Crystal record: Hf4AlSnC2 (P-6m2)

Hf4AlSnC2 was modelled from Nb4AlSnC2 (P-6m2; itself a constructed crystal) by replacing Nb by Hf.

r2SCAN: meta-GGA DFT (our DFT code), gave the structure
PBEsol: plane-wave DFT (our DFT code), relaxed for itself

Computing times, on virtual CPUs of a shared AMD EPYC server
Method | k-points | One run
r2SCAN (our DFT code) | 13×13×3 | 80 s on 1 CPU
PBEsol (our DFT code) | 13×13×3 | 41 s on 1 CPU
SCAN+rVV10 (VASP) | 13×13×3 | not given
r2SCAN+SOC (our DFT code) | 13×13×3 | 2.9 min on 4 CPUs
HSE06 (our DFT code) | 11×11×3 | 71 s on 8 CPUs
One run is the wall time to compute the 8-atom cell from scratch, at fixed geometry with those k-points, plus any analysis of its bands, orbitals and charges, which differs between methods.

The formation energy's elemental references include diamond-cubic C. The resistivity is only the part that phonons cause in a perfect, ordered crystal, by the Boltzmann equation with harmonic phonons and no thermal expansion. In tests, half of 74 compounds measured 1.1 to 2 times r2SCAN's value, or 1.2 to 2.1 times PBEsol's, in part from their defects. A quarter measured more, carbides often several times as much, and a few about a third less than was computed. Spin-orbit coupling is left out, and can matter with Hf: in tests with Ta, W, Re, Ir and Pt, leaving it out put the resistivity 4 to 36% low. The mean over directions is the inverse of the mean conductivity, and is near a polycrystal's value.

The crystal is hexagonal (P-6m2). Its primitive cell in JSON:
{"lattice_angstrom": [[3.2984, 0.0, 0.0], [-1.6492, 2.8565, 0.0], [0.0, 0.0, 14.3646]], "species": ["C", "C", "Al", "Hf", "Hf", "Hf", "Hf", "Sn"], "fractional": [[0.6667, 0.3333, 0.2475], [0.6667, 0.3333, 0.7525], [0.0, 0.0, 0.0], [0.0, 0.0, 0.3325], [0.0, 0.0, 0.6675], [0.3333, 0.6667, 0.1605], [0.3333, 0.6667, 0.8395], [0.3333, 0.6667, 0.5]]}

At 0 K, r2SCAN finds no imaginary vibration in a supercell of 400 atoms.

Method | Formation energy (eV/atom) | Volume per atom (Å³) | Resistivity from phonons at 300 K (mean over directions), in μΩ cm | Bulk modulus (GPa)
r2SCAN | −0.832 | 16.92 | 17.1 | n/a
PBEsol | −0.795 | 16.60 | 16.4 | 147

It has no band gap in r2SCAN, and the states at the Fermi level are mainly Hf d. It has none in HSE06 either.